Relaxed structures from a DFT study of interstitial S inside the layer in free-standing monolayer TiS3

They can include metastable forms and reference structures, such as a clean host or a free molecule. Learned potentials proposed many of the starting structures, and made any amorphous part.

A slab (S145Ti48, charge +2), relaxed in HSE06:
193
Lattice="20.373 0 0 0 20.0266 0 0 0 22" pbc="T T F"
S 3.361 1.491 7.925
S 6.773 1.499 7.874
S 10.185 1.497 7.874
S 13.595 1.489 7.918
S 3.376 3.515 7.903
S 6.776 3.523 7.882
S 10.182 3.521 7.88
S 13.585 3.513 7.91
S 16.958 3.52 7.936
S 20.351 3.528 7.942
S 3.399 6.488 7.904
S 6.797 6.492 7.895
S 10.192 6.496 7.897
S 13.583 6.496 7.905
S 16.974 6.497 7.911
S 20.37 6.494 7.916
S 3.401 8.51 7.893
S 6.795 8.514 7.897
S 10.188 8.518 7.9
S 13.578 8.519 7.904
S 16.967 8.52 7.901
S 20.37 8.516 7.899
S 0.005 11.469 7.906
S 3.414 11.466 7.897
S 6.814 11.477 7.897
S 10.208 11.486 7.906
S 13.596 11.495 7.913
S 16.98 11.486 7.916
S 0.009 13.491 7.921
S 3.409 13.487 7.906
S 6.807 13.499 7.9
S 10.202 13.509 7.906
S 13.595 13.518 7.921
S 16.987 13.508 7.924
S 3.411 16.459 7.901
S 6.805 16.474 7.886
S 10.212 16.482 7.894
S 13.623 16.497 7.935
S 3.409 18.485 7.904
S 6.804 18.498 7.885
S 10.207 18.506 7.888
S 13.618 18.521 7.948
S 16.982 1.495 7.965
S 20.344 1.507 7.998
S -0.002 16.459 8.013
S 16.988 16.476 7.98
S -0.001 18.481 8.035
S 16.992 18.5 7.977
Ti 1.723 2.54 9.401
Ti 5.113 2.513 9.378
Ti 8.492 2.509 9.357
Ti 11.869 2.508 9.373
Ti 15.247 2.51 9.428
Ti 18.615 2.557 9.432
Ti 1.707 7.514 9.381
Ti 5.106 7.502 9.381
Ti 8.496 7.504 9.381
Ti 11.882 7.507 9.387
Ti 15.268 7.511 9.392
Ti 18.663 7.52 9.387
Ti 1.719 12.461 9.385
Ti 5.12 12.477 9.382
Ti 8.509 12.491 9.386
Ti 11.894 12.5 9.397
Ti 15.28 12.497 9.406
Ti 18.676 12.472 9.399
Ti 1.785 17.441 9.399
Ti 5.141 17.476 9.379
Ti 8.513 17.492 9.369
Ti 11.887 17.5 9.39
Ti 15.265 17.502 9.464
Ti 18.618 17.455 9.461
S 5.116 20.014 10.241
S 8.479 20.016 10.237
S 15.26 0.002 10.341
S 1.704 5.032 10.31
S 5.092 4.993 10.284
S 8.486 4.998 10.271
S 11.878 5.002 10.28
S 15.27 5.007 10.304
S 18.652 5.04 10.319
S 1.71 9.988 10.289
S 5.107 9.989 10.286
S 8.499 9.999 10.287
S 11.89 10.004 10.292
S 15.279 10.005 10.297
S 18.673 9.995 10.294
S 1.731 14.935 10.321
S 5.116 14.985 10.286
S 8.507 15.002 10.278
S 11.9 15.009 10.296
S 15.294 15.012 10.331
S 1.724 19.957 10.313
S 11.842 20.019 10.253
S 18.6 19.967 10.343
S 18.684 14.972 10.352
S 6.792 2.494 11.127
S 10.17 2.498 11.128
S 0.002 7.522 11.148
S 3.405 7.498 11.144
S 6.798 7.494 11.143
S 10.186 7.499 11.146
S 3.422 12.472 11.147
S 6.809 12.494 11.146
S 6.806 17.502 11.138
S 10.188 17.509 11.141
S 3.395 2.493 11.153
S 13.552 2.508 11.157
S 16.958 2.518 11.208
S 20.356 2.773 11.211
S 13.576 7.504 11.153
S 16.967 7.512 11.153
S 0.015 12.448 11.155
S 10.197 12.504 11.153
S 13.587 12.506 11.165
S 16.981 12.493 11.165
S 3.431 17.484 11.161
S 13.573 17.513 11.181
S 0.098 17.146 11.253
S 17.008 17.513 11.253
Ti 20.313 0.58 11.674
Ti 13.504 0.023 12.024
Ti 6.8 5.001 12.038
Ti 10.18 5.002 12.037
Ti 3.414 9.981 12.05
Ti 6.806 9.992 12.048
Ti 6.826 14.985 12.042
Ti 10.201 15.003 12.048
Ti 3.509 20.012 12
Ti 6.836 20.006 12.004
Ti 10.166 20.021 12.014
Ti 3.41 5.029 12.059
Ti 13.561 5.014 12.054
Ti 16.951 5.04 12.081
Ti 20.362 5.132 12.107
Ti 0.005 9.982 12.055
Ti 10.193 10 12.052
Ti 13.58 10.002 12.058
Ti 16.973 9.996 12.06
Ti 0.024 14.811 12.137
Ti 3.447 14.921 12.062
Ti 13.58 15.002 12.075
Ti 16.973 14.962 12.107
Ti 16.869 0.046 12.217
S 0.039 18.425 12.883
S 5.179 1.023 13.468
S 8.495 1.001 13.501
S 11.836 1.014 13.521
S 1.685 4.018 13.525
S 5.084 4.004 13.544
S 8.482 3.985 13.523
S 11.87 3.994 13.532
S 15.262 4.006 13.542
S 5.119 6.026 13.522
S 8.488 6.008 13.524
S 11.863 6.017 13.53
S 1.709 8.953 13.515
S 5.107 8.983 13.543
S 8.499 8.984 13.534
S 11.887 8.989 13.54
S 15.279 8.988 13.542
S 18.679 8.984 13.546
S 1.708 10.972 13.549
S 5.102 11.005 13.524
S 8.492 11.006 13.536
S 11.885 11.012 13.541
S 15.284 11.01 13.544
S 18.685 11.003 13.532
S 8.512 13.988 13.53
S 11.879 13.993 13.544
S 5.118 15.994 13.517
S 8.502 16.011 13.531
S 8.457 19.004 13.509
S 11.786 19.019 13.512
S 1.846 0.888 13.559
S 15.167 1.022 13.627
S 18.758 0.991 13.566
S 18.664 4.068 13.589
S 1.736 6.038 13.602
S 15.249 6.028 13.559
S 18.646 6.091 13.562
S 1.771 13.856 13.59
S 18.648 13.9 13.607
S 5.149 13.971 13.558
S 15.257 13.981 13.575
S 1.743 15.874 13.58
S 18.71 15.922 13.596
S 11.892 16.017 13.55
S 15.299 16.004 13.572
S 5.099 19.03 13.556
S 15.022 19.037 13.569
S 1.961 18.896 13.723
S 17.954 19.239 14.126

A slab (S145Ti48, charge +1, net moment 1 μB), relaxed in HSE06:
193
Lattice="20.373 0 0 0 20.0266 0 0 0 22" pbc="T T F"
S 6.77 1.49 7.922
S 10.187 1.497 7.892
S 13.604 1.49 7.922
S 6.776 3.515 7.919
S 10.187 3.522 7.898
S 13.597 3.515 7.919
S 0 6.484 7.942
S 3.398 6.488 7.93
S 6.793 6.491 7.922
S 10.187 6.495 7.918
S 13.581 6.491 7.922
S 16.976 6.488 7.929
S 0 8.507 7.923
S 3.399 8.511 7.922
S 6.792 8.515 7.921
S 10.187 8.519 7.919
S 13.582 8.515 7.921
S 16.974 8.511 7.922
S 0 11.465 7.917
S 3.407 11.472 7.921
S 6.798 11.488 7.923
S 10.187 11.487 7.927
S 13.576 11.488 7.922
S 16.966 11.472 7.92
S 0 13.488 7.93
S 3.4 13.495 7.925
S 6.793 13.512 7.929
S 10.187 13.51 7.924
S 13.58 13.512 7.929
S 16.974 13.495 7.925
S 3.414 16.469 7.947
S 6.778 16.49 7.931
S 10.186 16.48 7.912
S 13.595 16.49 7.931
S 16.959 16.47 7.946
S 6.778 18.515 7.943
S 10.186 18.505 7.9
S 13.595 18.515 7.942
S 0 1.492 8.037
S 3.37 1.492 7.972
S 17.003 1.492 7.972
S 0 3.513 7.97
S 3.392 3.516 7.954
S 16.982 3.516 7.955
S 0 16.46 7.994
S 0.001 18.484 8.027
S 3.408 18.495 7.955
S 16.965 18.496 7.954
Ti 5.109 2.505 9.433
Ti 8.495 2.507 9.384
Ti 11.879 2.507 9.384
Ti 15.264 2.504 9.433
Ti 1.707 7.509 9.412
Ti 5.102 7.504 9.41
Ti 8.492 7.505 9.405
Ti 11.882 7.505 9.405
Ti 15.272 7.503 9.409
Ti 18.667 7.509 9.412
Ti 1.708 12.468 9.404
Ti 5.104 12.489 9.412
Ti 8.493 12.499 9.412
Ti 11.881 12.499 9.412
Ti 15.269 12.489 9.412
Ti 18.665 12.468 9.404
Ti 1.766 17.446 9.427
Ti 18.607 17.447 9.426
Ti 8.498 17.497 9.398
Ti 11.875 17.497 9.398
Ti 1.735 2.536 9.456
Ti 18.639 2.535 9.456
Ti 5.117 17.494 9.451
Ti 15.255 17.494 9.45
S 1.708 5.029 10.342
S 5.095 5.004 10.317
S 8.489 5.005 10.293
S 11.884 5.005 10.293
S 15.279 5.003 10.317
S 18.665 5.029 10.342
S 1.704 9.988 10.309
S 5.1 9.998 10.308
S 8.491 10.002 10.308
S 11.883 10.002 10.308
S 15.273 9.997 10.308
S 18.669 9.988 10.308
S 1.716 14.943 10.328
S 18.657 14.943 10.328
S 5.098 15 10.324
S 8.49 15.004 10.306
S 11.883 15.004 10.306
S 15.275 15 10.324
S 1.785 19.956 10.337
S 5.112 20.024 10.332
S 8.511 20.021 10.26
S 11.862 20.021 10.26
S 15.261 20.024 10.331
S 18.589 19.956 10.337
S 10.187 2.508 11.142
S 3.409 2.506 11.213
S 6.809 2.508 11.162
S 13.565 2.508 11.162
S 16.965 2.505 11.213
S 0 2.735 11.248
S 0 7.519 11.172
S 3.406 7.505 11.171
S 6.797 7.501 11.167
S 10.187 7.502 11.164
S 13.577 7.501 11.167
S 16.968 7.505 11.171
S 0 12.45 11.163
S 3.405 12.482 11.169
S 6.796 12.501 11.172
S 10.187 12.505 11.171
S 13.578 12.5 11.172
S 16.968 12.482 11.168
S -0.001 17.166 11.208
S 3.38 17.492 11.227
S 6.807 17.505 11.175
S 10.187 17.508 11.155
S 13.566 17.505 11.174
S 16.992 17.491 11.226
Ti 0.001 0.492 11.687
Ti 6.852 0.021 12.027
Ti 10.187 0.014 12.025
Ti 13.522 0.02 12.027
Ti 3.412 5.025 12.094
Ti 6.804 5.007 12.063
Ti 10.187 5.004 12.051
Ti 13.57 5.007 12.063
Ti 16.962 5.025 12.093
Ti 0 5.109 12.132
Ti 0 9.987 12.071
Ti 3.404 9.993 12.07
Ti 6.797 10 12.069
Ti 10.187 10.002 12.067
Ti 13.576 10 12.069
Ti 16.969 9.993 12.069
Ti 0 14.834 12.119
Ti 3.41 14.959 12.093
Ti 6.802 15.002 12.074
Ti 10.187 15.01 12.064
Ti 13.571 15.002 12.073
Ti 16.963 14.959 12.093
Ti 3.487 0.008 12.188
Ti 16.886 0.007 12.186
S 0.001 18.403 12.813
S 8.514 1.016 13.538
S 11.859 1.016 13.538
S 8.496 3.991 13.543
S 11.878 3.99 13.543
S 8.499 6.014 13.544
S 11.875 6.014 13.544
S 1.697 11.005 13.548
S 18.677 11.004 13.548
S 5.32 19.012 13.55
S 8.544 19.02 13.508
S 11.83 19.02 13.508
S 15.055 19.011 13.549
S 1.685 0.971 13.552
S 5.178 0.999 13.619
S 15.196 0.999 13.618
S 18.685 0.97 13.552
S 5.108 3.992 13.552
S 15.266 3.992 13.552
S 18.668 4.049 13.607
S 1.706 4.05 13.608
S 5.117 6.016 13.572
S 15.257 6.016 13.571
S 1.726 6.075 13.584
S 18.648 6.074 13.585
S 1.702 8.984 13.558
S 5.101 8.984 13.552
S 8.492 8.989 13.554
S 11.881 8.989 13.554
S 15.273 8.984 13.552
S 18.671 8.983 13.558
S 5.094 11.007 13.556
S 8.49 11.013 13.554
S 11.884 11.013 13.554
S 15.279 11.007 13.556
S 1.744 13.911 13.602
S 18.629 13.911 13.601
S 5.127 13.977 13.567
S 8.501 13.995 13.551
S 11.872 13.995 13.551
S 15.246 13.976 13.567
S 1.683 15.935 13.571
S 18.69 15.935 13.571
S 5.084 16.001 13.569
S 8.489 16.02 13.559
S 11.885 16.02 13.559
S 15.289 16.001 13.568
S 2.351 19.178 14.108
S 18.026 19.172 14.102

A slab (S145Ti48), relaxed in HSE06:
193
Lattice="20.373 0 0 0 20.0266 0 0 0 22" pbc="T T F"
S 6.765 1.488 7.821
S 10.188 1.5 7.779
S 13.611 1.487 7.822
S 6.773 3.514 7.813
S 10.188 3.526 7.789
S 13.603 3.513 7.815
S 0.001 6.473 7.85
S 3.396 6.486 7.829
S 6.791 6.491 7.821
S 10.187 6.497 7.814
S 13.583 6.49 7.822
S 16.978 6.484 7.831
S 0 8.498 7.824
S 3.395 8.511 7.826
S 6.789 8.516 7.819
S 10.188 8.522 7.817
S 13.586 8.515 7.82
S 16.978 8.509 7.826
S 0 11.463 7.81
S 3.409 11.471 7.815
S 6.798 11.49 7.819
S 10.186 11.488 7.825
S 13.574 11.489 7.819
S 16.964 11.471 7.815
S 0 13.488 7.82
S 3.401 13.496 7.817
S 6.793 13.515 7.827
S 10.186 13.512 7.821
S 13.58 13.514 7.826
S 16.972 13.495 7.817
S 3.421 16.476 7.836
S 6.773 16.496 7.827
S 10.183 16.479 7.805
S 13.594 16.494 7.825
S 16.95 16.476 7.835
S 6.773 18.521 7.848
S 10.183 18.505 7.79
S 13.594 18.519 7.843
S 16.952 18.503 7.848
S 3.371 1.496 7.868
S 17.007 1.491 7.876
S 0 3.497 7.868
S 3.393 3.521 7.86
S 16.984 3.516 7.864
S 20.369 16.468 7.873
S -0.001 18.493 7.905
S 3.417 18.503 7.85
S 0 1.476 7.954
Ti 5.101 2.503 9.337
Ti 8.493 2.508 9.275
Ti 11.882 2.507 9.276
Ti 15.274 2.5 9.34
Ti 1.704 7.503 9.319
Ti 5.098 7.503 9.311
Ti 8.491 7.506 9.303
Ti 11.884 7.506 9.303
Ti 15.276 7.501 9.312
Ti 18.67 7.502 9.319
Ti 1.708 12.471 9.298
Ti 5.101 12.492 9.309
Ti 8.491 12.502 9.311
Ti 11.882 12.501 9.31
Ti 15.272 12.492 9.309
Ti 18.666 12.471 9.298
Ti 1.763 17.452 9.312
Ti 8.494 17.499 9.292
Ti 11.875 17.499 9.291
Ti 18.606 17.456 9.314
Ti 1.734 2.524 9.365
Ti 18.643 2.523 9.371
Ti 5.107 17.501 9.357
Ti 15.261 17.499 9.352
S 8.515 20.022 10.147
S 11.856 20.022 10.147
S 1.706 5.027 10.245
S 5.094 5.008 10.216
S 8.489 5.01 10.187
S 11.886 5.01 10.188
S 15.282 5.006 10.218
S 18.67 5.025 10.247
S 1.702 9.988 10.206
S 5.1 9.999 10.205
S 8.49 10.004 10.204
S 11.883 10.004 10.204
S 15.274 9.998 10.205
S 18.671 9.987 10.206
S 1.72 14.935 10.204
S 18.653 14.937 10.205
S 5.097 15.001 10.219
S 8.488 15.003 10.202
S 11.882 15.002 10.201
S 15.274 14.999 10.217
S 1.822 19.973 10.229
S 5.108 20.023 10.249
S 15.261 20.021 10.247
S 18.557 19.961 10.241
S 10.187 2.514 11.029
S 20.37 17.185 11.046
S 10.185 17.505 11.045
S 3.414 2.513 11.119
S 6.814 2.515 11.053
S 13.56 2.513 11.055
S 16.962 2.509 11.123
S 0.003 2.712 11.15
S 0 7.516 11.077
S 3.406 7.507 11.072
S 6.797 7.505 11.064
S 10.187 7.505 11.059
S 13.578 7.503 11.065
S 16.969 7.506 11.074
S 0 12.454 11.053
S 3.404 12.482 11.063
S 6.794 12.501 11.068
S 10.186 12.505 11.067
S 13.579 12.5 11.067
S 16.97 12.482 11.063
S 3.367 17.49 11.132
S 6.807 17.503 11.069
S 13.561 17.501 11.066
S 16.994 17.485 11.127
Ti 0.007 0.429 11.6
Ti 6.848 0.019 11.912
Ti 10.185 0.015 11.909
Ti 13.522 0.017 11.913
Ti 10.187 5.003 11.942
Ti 3.407 5.016 11.994
Ti 6.801 5.006 11.957
Ti 13.573 5.005 11.958
Ti 16.968 5.013 11.996
Ti 0.002 5.086 12.037
Ti 0 9.991 11.967
Ti 3.401 9.997 11.964
Ti 6.795 10.003 11.963
Ti 10.187 10.004 11.961
Ti 13.579 10.002 11.963
Ti 16.972 9.996 11.964
Ti 0 14.859 11.989
Ti 3.397 14.976 11.983
Ti 6.795 15.009 11.967
Ti 10.185 15.014 11.957
Ti 13.576 15.008 11.966
Ti 16.973 14.976 11.982
Ti 3.474 0.003 12.165
Ti 16.892 20.02 12.161
S 0.056 18.412 12.652
S 1.662 0.986 13.428
S 8.525 1.015 13.425
S 11.848 1.014 13.425
S 18.713 0.951 13.437
S 8.498 3.988 13.435
S 11.876 3.988 13.436
S 8.5 6.013 13.438
S 11.875 6.013 13.439
S 5.1 8.987 13.448
S 8.492 8.991 13.448
S 11.881 8.99 13.449
S 15.273 8.986 13.448
S 1.697 11.017 13.439
S 8.49 11.016 13.45
S 11.884 11.015 13.45
S 18.677 11.015 13.44
S 8.498 13.999 13.444
S 11.873 13.999 13.444
S 1.669 15.97 13.441
S 18.7 15.972 13.441
S 8.551 19.02 13.394
S 11.816 19.02 13.394
S 5.235 1.006 13.519
S 15.141 0.999 13.525
S 1.714 4.043 13.524
S 5.113 3.99 13.45
S 15.262 3.987 13.45
S 18.663 4.035 13.519
S 5.117 6.015 13.468
S 15.258 6.012 13.471
S 1.724 6.072 13.473
S 18.652 6.065 13.48
S 1.703 8.993 13.462
S 18.671 8.992 13.46
S 5.094 11.012 13.451
S 15.28 11.011 13.452
S 1.737 13.94 13.487
S 18.637 13.943 13.487
S 5.12 13.988 13.46
S 15.252 13.986 13.458
S 5.077 16.013 13.459
S 8.487 16.024 13.454
S 11.885 16.024 13.453
S 15.293 16.011 13.459
S 5.355 19.02 13.475
S 15.009 19.014 13.473
S 17.876 19.288 14.168
S 2.509 19.356 14.221

A slab (S145Ti48), relaxed in HSE06:
193
Lattice="20.373 0 0 0 20.0266 0 0 0 22" pbc="T T F"
S 0 11.444 7.919
S 3.443 11.456 7.948
S 16.93 11.456 7.949
S 0 6.449 7.996
S 3.417 6.454 7.999
S 6.812 6.472 8.005
S 10.187 6.475 8.018
S 13.562 6.472 8.005
S 16.957 6.454 7.998
S 0.001 8.474 7.967
S 3.41 8.479 7.974
S 6.805 8.498 8
S 10.187 8.501 8.009
S 13.569 8.498 8.001
S 16.964 8.479 7.974
S 6.826 11.495 7.994
S 10.187 11.501 8.019
S 13.547 11.495 7.995
S 0 13.469 7.97
S 3.42 13.482 7.968
S 6.81 13.521 8.007
S 10.187 13.527 8.02
S 13.564 13.521 8.008
S 16.953 13.482 7.968
S 3.439 16.509 8.027
S 16.933 16.511 8.029
S 20.37 16.476 8.009
S 3.366 1.451 8.148
S 6.78 1.47 8.07
S 10.187 1.47 8.064
S 13.593 1.47 8.069
S 17.008 1.451 8.146
S 0.001 3.474 8.101
S 3.369 3.475 8.085
S 6.779 3.495 8.063
S 10.187 3.494 8.053
S 13.595 3.495 8.063
S 17.006 3.475 8.085
S 6.783 16.518 8.089
S 10.186 16.51 8.079
S 13.589 16.518 8.089
S 3.414 18.539 8.107
S 6.772 18.542 8.11
S 10.186 18.535 8.077
S 13.599 18.542 8.109
S 16.958 18.541 8.106
S 0.001 1.451 8.192
S 0.001 18.499 8.153
Ti 1.721 12.433 9.422
Ti 18.653 12.433 9.422
Ti 8.487 2.491 9.545
Ti 11.887 2.491 9.545
Ti 1.709 7.485 9.463
Ti 5.109 7.489 9.48
Ti 8.495 7.493 9.501
Ti 11.879 7.493 9.501
Ti 15.265 7.489 9.48
Ti 18.665 7.485 9.463
Ti 5.114 12.48 9.47
Ti 8.496 12.507 9.507
Ti 11.878 12.507 9.507
Ti 15.259 12.48 9.471
Ti 1.763 17.412 9.513
Ti 18.609 17.417 9.514
Ti 1.689 2.51 9.63
Ti 5.092 2.498 9.563
Ti 15.282 2.497 9.562
Ti 18.685 2.51 9.629
Ti 5.091 17.504 9.6
Ti 8.488 17.52 9.565
Ti 11.884 17.52 9.565
Ti 15.281 17.506 9.599
S 1.712 9.964 10.341
S 18.661 9.964 10.341
S 1.744 14.857 10.345
S 18.628 14.858 10.346
S 1.706 5.028 10.431
S 5.1 5.012 10.421
S 8.492 4.995 10.418
S 11.883 4.994 10.417
S 15.274 5.011 10.421
S 18.668 5.028 10.431
S 5.113 9.99 10.365
S 8.496 10 10.389
S 11.877 10 10.389
S 15.261 9.989 10.365
S 5.107 14.992 10.41
S 8.492 15.012 10.429
S 11.881 15.012 10.429
S 15.266 14.993 10.41
S 5.056 0.009 10.509
S 15.316 0.007 10.507
S 8.484 20.015 10.457
S 11.889 20.015 10.457
S 1.622 0.03 10.67
S 18.754 0.027 10.668
S 20.37 16.989 11.118
S 0 7.523 11.207
S 3.412 7.514 11.226
S 16.963 7.513 11.226
S 0 12.39 11.167
S 3.41 12.45 11.203
S 6.791 12.494 11.25
S 16.963 12.45 11.204
S 6.798 2.504 11.309
S 10.187 2.495 11.298
S 13.576 2.504 11.308
S 3.423 2.562 11.34
S 16.952 2.559 11.338
S 6.797 7.502 11.251
S 10.187 7.5 11.26
S 13.577 7.501 11.251
S 10.187 12.504 11.267
S 13.582 12.494 11.25
S 3.327 17.454 11.342
S 6.78 17.512 11.332
S 10.186 17.513 11.32
S 13.592 17.512 11.331
S 17.043 17.457 11.342
S 0 2.649 11.388
Ti 0.001 9.972 12.102
Ti 3.401 9.989 12.114
Ti 6.794 10 12.139
Ti 13.58 9.999 12.139
Ti 16.973 9.988 12.114
Ti 0 14.728 12.129
Ti 6.793 0.005 12.221
Ti 13.58 0.003 12.22
Ti 6.796 5.018 12.176
Ti 10.187 5.002 12.174
Ti 13.578 5.016 12.176
Ti 0.001 5.112 12.193
Ti 3.403 5.071 12.188
Ti 16.972 5.069 12.188
Ti 10.187 10.002 12.151
Ti 3.391 14.922 12.151
Ti 16.981 14.923 12.152
Ti 6.786 14.995 12.179
Ti 10.186 15.005 12.186
Ti 13.586 14.995 12.179
Ti 10.187 20.008 12.208
Ti 3.38 0.162 12.299
Ti 16.994 0.155 12.296
Ti 0.001 0.399 12.608
S 0.027 18.034 12.792
S 1.711 6.206 13.58
S 18.661 6.202 13.584
S 1.701 8.997 13.624
S 5.093 8.984 13.61
S 8.487 8.99 13.634
S 11.887 8.99 13.634
S 15.28 8.984 13.611
S 18.673 8.997 13.624
S 1.687 11.02 13.562
S 5.08 11.008 13.615
S 8.484 11.015 13.632
S 11.889 11.014 13.632
S 15.293 11.007 13.615
S 18.687 11.02 13.562
S 1.767 13.82 13.634
S 18.606 13.824 13.637
S 5.116 13.953 13.65
S 1.621 15.854 13.593
S 18.752 15.857 13.593
S 8.518 1.012 13.685
S 11.855 1.011 13.684
S 5.088 4.026 13.657
S 8.485 4.005 13.67
S 11.889 4.004 13.67
S 15.288 4.025 13.657
S 8.499 6.029 13.656
S 11.876 6.029 13.655
S 15.258 6.049 13.681
S 5.116 6.051 13.682
S 8.492 13.981 13.662
S 11.881 13.981 13.662
S 15.257 13.954 13.65
S 5.049 15.977 13.653
S 8.477 16.005 13.675
S 11.895 16.005 13.676
S 15.323 15.978 13.653
S 5.066 19.047 13.694
S 8.479 19.014 13.713
S 11.895 19.013 13.713
S 15.311 19.046 13.696
S 5.194 1.041 13.777
S 15.177 1.039 13.771
S 1.885 1.469 13.816
S 18.474 1.459 13.818
S 1.697 4.193 13.77
S 18.681 4.188 13.766
S 1.777 19.494 14.081
S 18.612 19.482 14.066

A slab (S145Ti48, net moment 2 μB), relaxed in HSE06:
193
Lattice="20.373 0 0 0 20.0266 0 0 0 22" pbc="T T F"
S 6.766 1.487 7.934
S 10.187 1.496 7.9
S 13.607 1.489 7.928
S 6.774 3.514 7.931
S 10.185 3.522 7.907
S 13.598 3.515 7.927
S 3.397 6.486 7.949
S 6.791 6.492 7.936
S 10.186 6.495 7.93
S 13.581 6.491 7.933
S 16.977 6.487 7.944
S 0.001 8.511 7.944
S 3.398 8.51 7.938
S 6.789 8.517 7.936
S 10.186 8.52 7.931
S 13.583 8.516 7.932
S 16.976 8.511 7.935
S 0.002 11.473 7.925
S 3.406 11.472 7.94
S 6.793 11.491 7.935
S 10.184 11.489 7.936
S 13.576 11.49 7.93
S 16.968 11.472 7.933
S 3.391 13.497 7.948
S 6.784 13.516 7.941
S 10.183 13.513 7.93
S 13.581 13.514 7.935
S 16.98 13.497 7.933
S 3.447 16.464 7.882
S 6.787 16.493 7.932
S 10.19 16.482 7.912
S 13.596 16.493 7.932
S 16.951 16.471 7.947
S 20.342 16.468 7.898
S 3.409 18.485 7.872
S 6.767 18.514 7.943
S 10.183 18.506 7.897
S 13.598 18.516 7.942
S 0.007 1.493 8.045
S 3.37 1.485 7.997
S 17.009 1.489 7.98
S 0.004 3.515 7.985
S 3.392 3.511 7.965
S 16.984 3.514 7.963
S 0.001 6.486 7.955
S 0.007 13.497 7.962
S 16.966 18.495 7.95
S 20.355 18.489 7.973
Ti 5.104 2.502 9.449
Ti 8.49 2.503 9.394
Ti 11.879 2.504 9.392
Ti 15.269 2.501 9.441
Ti 1.706 7.508 9.432
Ti 5.1 7.504 9.428
Ti 8.49 7.506 9.419
Ti 11.881 7.506 9.417
Ti 15.273 7.504 9.423
Ti 18.669 7.509 9.429
Ti 1.708 12.47 9.43
Ti 5.097 12.494 9.429
Ti 8.486 12.504 9.422
Ti 11.879 12.503 9.419
Ti 15.273 12.494 9.42
Ti 18.671 12.471 9.418
Ti 1.766 17.429 9.411
Ti 18.655 17.447 9.396
Ti 5.041 17.495 9.439
Ti 8.471 17.5 9.398
Ti 11.87 17.5 9.396
Ti 1.735 2.533 9.477
Ti 18.647 2.531 9.466
Ti 15.272 17.497 9.453
S 5.102 0.014 10.34
S 8.508 0.003 10.264
S 11.863 0 10.263
S 15.265 0.004 10.335
S 5.094 5.009 10.332
S 8.489 5.008 10.305
S 11.884 5.007 10.302
S 15.28 5.005 10.327
S 1.703 9.982 10.328
S 5.099 9.994 10.324
S 8.489 10.002 10.319
S 11.882 10.002 10.316
S 15.274 9.997 10.318
S 18.67 9.985 10.323
S 1.713 14.921 10.344
S 18.669 14.938 10.33
S 5.081 14.99 10.33
S 8.484 14.999 10.309
S 11.882 15.001 10.308
S 15.278 14.996 10.326
S 1.795 19.983 10.342
S 18.602 19.961 10.34
S 1.707 5.033 10.359
S 18.667 5.031 10.354
S 10.188 2.512 11.149
S 10.193 17.51 11.149
S 3.411 2.52 11.232
S 6.81 2.513 11.174
S 13.567 2.511 11.168
S 16.968 2.507 11.219
S -0.001 7.517 11.19
S 3.406 7.505 11.189
S 6.798 7.502 11.182
S 10.187 7.503 11.175
S 13.577 7.502 11.177
S 16.966 7.505 11.184
S 20.369 12.439 11.182
S 3.406 12.47 11.191
S 6.795 12.498 11.183
S 10.186 12.504 11.177
S 13.577 12.5 11.176
S 16.968 12.481 11.177
S 20.357 17.162 11.207
S 3.433 17.501 11.246
S 6.816 17.507 11.16
S 13.564 17.506 11.168
S 16.99 17.493 11.212
S 0 2.736 11.258
Ti 0.022 0.484 11.69
Ti 6.843 0.016 12.025
Ti 10.184 0.011 12.024
Ti 13.526 0.017 12.026
Ti 3.412 5.024 12.107
Ti 6.803 5.006 12.074
Ti 10.187 5.003 12.059
Ti 13.571 5.005 12.069
Ti 16.964 5.022 12.101
Ti 0.001 5.106 12.144
Ti -0.001 9.986 12.087
Ti 3.403 9.993 12.085
Ti 6.796 10.002 12.08
Ti 10.186 10.006 12.074
Ti 13.576 10.003 12.074
Ti 16.97 9.995 12.079
Ti 0.004 14.834 12.125
Ti 3.406 14.964 12.104
Ti 6.793 15.011 12.071
Ti 10.183 15.017 12.062
Ti 13.573 15.008 12.071
Ti 16.971 14.966 12.089
Ti 3.484 -0.001 12.201
Ti 16.897 20.021 12.183
S 0.004 18.398 12.814
S 8.513 1.01 13.542
S 11.862 1.013 13.539
S 11.873 14 13.55
S 8.545 19.014 13.503
S 11.831 19.017 13.507
S 15.058 19.002 13.542
S 1.685 0.972 13.568
S 5.178 0.996 13.63
S 15.203 0.989 13.62
S 18.683 0.968 13.551
S 1.706 4.049 13.624
S 5.111 3.989 13.564
S 8.498 3.988 13.552
S 11.879 3.988 13.55
S 15.265 3.986 13.557
S 18.665 4.045 13.619
S 5.118 6.015 13.588
S 8.501 6.013 13.556
S 11.876 6.013 13.553
S 15.257 6.011 13.583
S 1.724 6.075 13.598
S 18.646 6.071 13.597
S 1.702 8.987 13.582
S 5.104 8.982 13.566
S 8.495 8.992 13.564
S 11.881 8.992 13.561
S 15.27 8.985 13.56
S 18.666 8.982 13.572
S 1.695 11.009 13.559
S 5.094 11.007 13.574
S 8.491 11.018 13.564
S 11.883 11.017 13.562
S 15.278 11.01 13.566
S 18.674 11.004 13.564
S 1.746 13.921 13.63
S 18.623 13.912 13.607
S 5.135 13.977 13.574
S 8.503 14.002 13.552
S 15.246 13.981 13.564
S 1.678 15.946 13.569
S 18.688 15.937 13.577
S 5.081 16.002 13.577
S 8.484 16.027 13.556
S 11.884 16.025 13.559
S 15.292 16.006 13.566
S 5.327 19.008 13.555
S 2.354 19.178 14.128
S 18.032 19.168 14.109
